Relaxed surfaces of Zr2MoIn (Fm-3m)

Miller indices refer to the conventional cell with roughly a = 6.9 Å. A slab's termination, or an adsorbate's site, needn't be the most stable one. Unless it was free, the lattice is the bulk crystal's, which may come from another functional.

A (310) slab (10 In, 10 Mo and 20 Zr atoms), relaxed in r2SCAN:
40
Lattice="6.8768 0 0 0 10.8731 0 0 0 24.7858" pbc="T T F"
In 3.438 0.125 7.42
Zr 1.734 5.41 7.701
Zr 5.143 5.41 7.701
Mo 0 10.799 7.919
In 0 3.109 8.232
Zr 1.67 8.774 8.501
Zr 5.207 8.774 8.501
Mo 3.438 3.548 8.636
Zr 1.711 1.093 9.649
Zr 5.165 1.093 9.649
Mo 0 6.498 9.637
In 3.438 6.617 9.745
Zr 1.698 4.324 10.701
Zr 5.179 4.324 10.701
In 0 9.787 10.737
Mo 3.438 9.755 10.762
Mo 0 2.136 11.889
In 3.438 2.18 11.887
Zr 1.709 7.619 11.874
Zr 5.167 7.619 11.874
In 0 5.431 12.899
Mo 3.438 5.475 12.897
Zr 1.729 10.865 12.912
Zr 5.148 10.865 12.912
Mo 0 8.73 14.024
In 3.438 8.698 14.049
Zr 1.741 3.287 14.084
Zr 5.136 3.287 14.084
In 0 0.994 15.04
Mo 3.438 1.113 15.149
Zr 1.727 6.518 15.136
Zr 5.15 6.518 15.136
Mo 0 4.063 16.15
Zr 1.769 9.71 16.284
Zr 5.108 9.71 16.284
In 3.438 4.502 16.554
Mo 3.438 7.685 16.867
Zr 1.705 2.202 17.085
Zr 5.172 2.202 17.085
In 0 7.486 17.366

A (531) slab (18 In, 18 Mo and 36 Zr atoms), relaxed in r2SCAN:
72
Lattice="8.4223 0 0 2.8074 16.609 0 0 0 25.4615" pbc="T T F"
Mo 0.305 0.192 8.015
Zr 2.859 0.786 7.96
In 5.684 1.854 8.041
Zr 4.198 9.257 7.993
In 6.933 10.311 7.986
Zr 8.537 2.744 8.445
Zr 9.798 11.193 8.475
Mo 4.106 11.736 8.708
In 9.868 14.148 8.805
Zr 5.487 4.719 8.922
Mo 2.922 3.71 8.957
Zr 7.062 13.119 9.031
In 8.428 5.669 9.112
Zr 2.857 6.569 9.553
Zr 4.292 14.92 9.565
Mo 5.519 7.617 9.856
Mo 7.026 15.851 9.921
Zr 8.321 8.519 9.983
Zr 7.126 0.244 10.14
In 1.482 1.124 10.542
In 2.697 9.446 10.473
Zr 4.283 2.093 10.71
Zr 5.522 10.427 10.655
Mo 8.374 11.406 10.911
Mo 7.039 3.115 10.991
Zr 2.8 12.369 11.175
Zr 1.426 4.034 11.257
In 4.24 4.895 11.637
In 5.656 13.247 11.692
Zr 8.482 14.268 11.699
Zr 6.985 5.956 11.759
Mo 1.359 6.928 12.042
Mo 2.888 15.194 12.173
Zr 4.179 7.789 12.401
Zr 5.722 16.088 12.489
In 6.947 8.791 12.666
In 5.687 0.463 12.796
Zr 9.719 9.775 12.973
Zr 8.454 1.465 13.061
Mo 4.13 10.669 13.288
Mo 2.852 2.326 13.419
Zr 5.648 3.298 13.702
In 8.393 4.359 13.825
Zr 6.959 11.595 13.763
In 9.785 12.616 13.77
Zr 2.785 5.219 14.205
Zr 4.219 13.493 14.287
Mo 5.595 6.139 14.471
Mo 7.067 14.456 14.55
Zr 8.35 7.16 14.751
Zr 9.919 15.436 14.806
In 2.729 8.13 14.919
In 4.321 16.417 14.988
Zr 5.507 9.01 15.321
Zr 4.312 0.735 15.478
Mo 8.415 10.011 15.541
Mo 7.114 1.637 15.606
Zr 1.354 2.684 15.908
Zr 2.727 10.943 15.897
In 4.205 3.585 16.349
Zr 8.378 12.744 16.43
Zr 7.147 4.534 16.54
Mo 1.289 5.543 16.505
In 5.573 11.715 16.656
Mo 2.913 14.127 16.753
Zr 4.096 6.51 17.017
Zr 5.643 14.67 16.986
In 6.95 7.399 17.421
Mo 3.906 9.061 17.447
Zr 9.775 8.468 17.502
In 8.508 15.552 17.476
Zr 2.821 16.605 17.469

A (531) slab (9 In, 9 Mo and 18 Zr atoms), relaxed in r2SCAN with the first 14 atoms held:
36
Lattice="8.4223 0 0 -1.4037 8.3045 0 0 0 25.1709" pbc="T T F"
Mo 0 4.271 10.697
Zr 7.019 6.881 10.987
In 7.019 1.186 11.278
Zr 5.615 3.796 11.568
Mo 4.211 6.406 11.859
Zr 4.211 0.712 12.15
In 2.807 3.322 12.44
Zr 1.404 5.932 12.731
Mo 1.404 0.237 13.021
Zr 0 2.847 13.312
In 7.019 5.457 13.603
Zr 5.615 8.067 13.893
Mo 5.615 2.373 14.184
Zr 4.211 4.983 14.474
Zr 2.788 0.536 7.724
In 1.322 3.064 7.75
Zr -0.008 5.728 8.213
Mo -1.116 8.278 8.547
Zr 6.929 2.555 8.675
In 5.589 5.215 8.813
Zr 4.239 7.86 9.269
Mo 4.23 2.03 9.612
Zr 2.837 4.71 9.782
In 1.442 7.322 10.199
Zr 1.433 1.635 10.406
In 2.784 7.592 14.697
Zr 2.819 1.868 15.085
Mo 1.35 4.538 15.261
Zr 0.009 7.07 15.656
In 0.023 1.437 16.045
Zr 6.993 4.116 16.242
Mo 5.493 6.579 16.275
Zr 5.576 0.869 16.772
In 4.2 3.541 17.146
Mo 3.081 0.298 17.205
Zr 2.714 6.164 17.242

A (211) slab (8 In, 8 Mo and 16 Zr atoms), relaxed in r2SCAN:
32
Lattice="4.8626 0 0 0 11.9109 0 0 0 24.826" pbc="T T F"
In 0 6.131 7.5
Zr 0 9.157 7.562
Zr 0 3.206 7.886
Mo 0 11.697 7.876
In 2.431 1.72 8.412
Zr 2.431 4.988 8.906
Mo 2.431 7.965 8.971
Zr 2.431 10.76 8.977
Zr 0 1.013 10.217
Zr 0 7.027 10.331
Mo 0 4.087 10.387
In 0 9.967 10.394
Zr 2.431 2.9 11.513
Zr 2.431 8.885 11.711
Mo 2.431 11.878 11.733
In 2.431 5.894 11.772
In 0 2.047 13.054
Mo 0 7.974 13.093
Zr 0 10.966 13.115
Zr 0 5.04 13.313
Mo 2.431 3.853 14.439
In 2.431 9.885 14.432
Zr 2.431 0.914 14.495
Zr 2.431 6.928 14.609
Zr 0 9.091 15.849
Zr 0 2.952 15.92
Mo 0 11.887 15.855
In 0 6.221 16.414
Zr 2.431 4.734 16.94
Mo 2.431 8.155 16.95
In 2.431 1.81 17.326
Zr 2.431 10.694 17.264

A (311) slab (14 In, 14 Mo and 28 Zr atoms), relaxed in r2SCAN:
56
Lattice="8.4223 0 0 2.8074 9.3112 0 0 0 29.514" pbc="T T F"
Mo 8.206 0.06 8.006
Zr 5.744 0.821 8.058
Zr 6.834 5.456 8.208
In 2.789 1.618 8.401
In 4.134 6.523 8.368
Zr 8.381 2.514 9.078
Zr 9.724 7.255 9.06
Mo 7.005 7.934 9.593
Mo 5.678 3.404 9.69
Zr 2.879 4.227 9.916
Zr 4.158 8.925 10.108
In 8.455 5.062 10.622
In 7.006 0.426 10.684
Zr 4.196 1.265 11.04
Zr 5.585 5.937 11.066
Mo 1.411 2.151 11.651
Mo 2.758 6.759 11.65
Zr 7.013 2.98 12.19
Zr 8.394 7.601 12.171
In 4.167 3.806 12.628
In 5.604 8.479 12.697
Zr 9.823 4.662 13.197
Zr 2.81 9.308 13.226
Mo 5.612 0.845 13.719
Mo 7.013 5.505 13.745
Zr 4.213 6.341 14.229
Zr 2.831 1.692 14.256
In 8.422 2.539 14.757
In 9.826 7.195 14.757
Zr 5.591 3.387 15.258
Zr 7.016 8.049 15.285
Mo 2.811 4.234 15.795
Mo 4.217 8.885 15.769
Zr 7.022 0.417 16.317
Zr 8.419 5.082 16.288
In 5.625 5.911 16.817
In 4.255 1.273 16.886
Zr 1.41 2.099 17.324
Zr 2.836 6.789 17.343
Mo 7.011 2.928 17.863
Mo 8.472 7.631 17.864
Zr 5.645 8.453 18.448
Zr 4.226 3.813 18.474
In 1.416 4.653 18.83
In 8.39 0.016 18.892
Zr 7.072 5.465 19.406
Zr 5.543 0.851 19.598
Mo 2.745 1.674 19.824
Mo 4.225 6.456 19.921
Zr 8.463 2.565 20.436
Zr 9.928 7.135 20.454
In 5.634 3.461 21.113
In 7.096 7.867 21.146
Zr 4.396 8.934 21.306
Zr 2.678 4.258 21.455
Mo 8.639 5.019 21.508
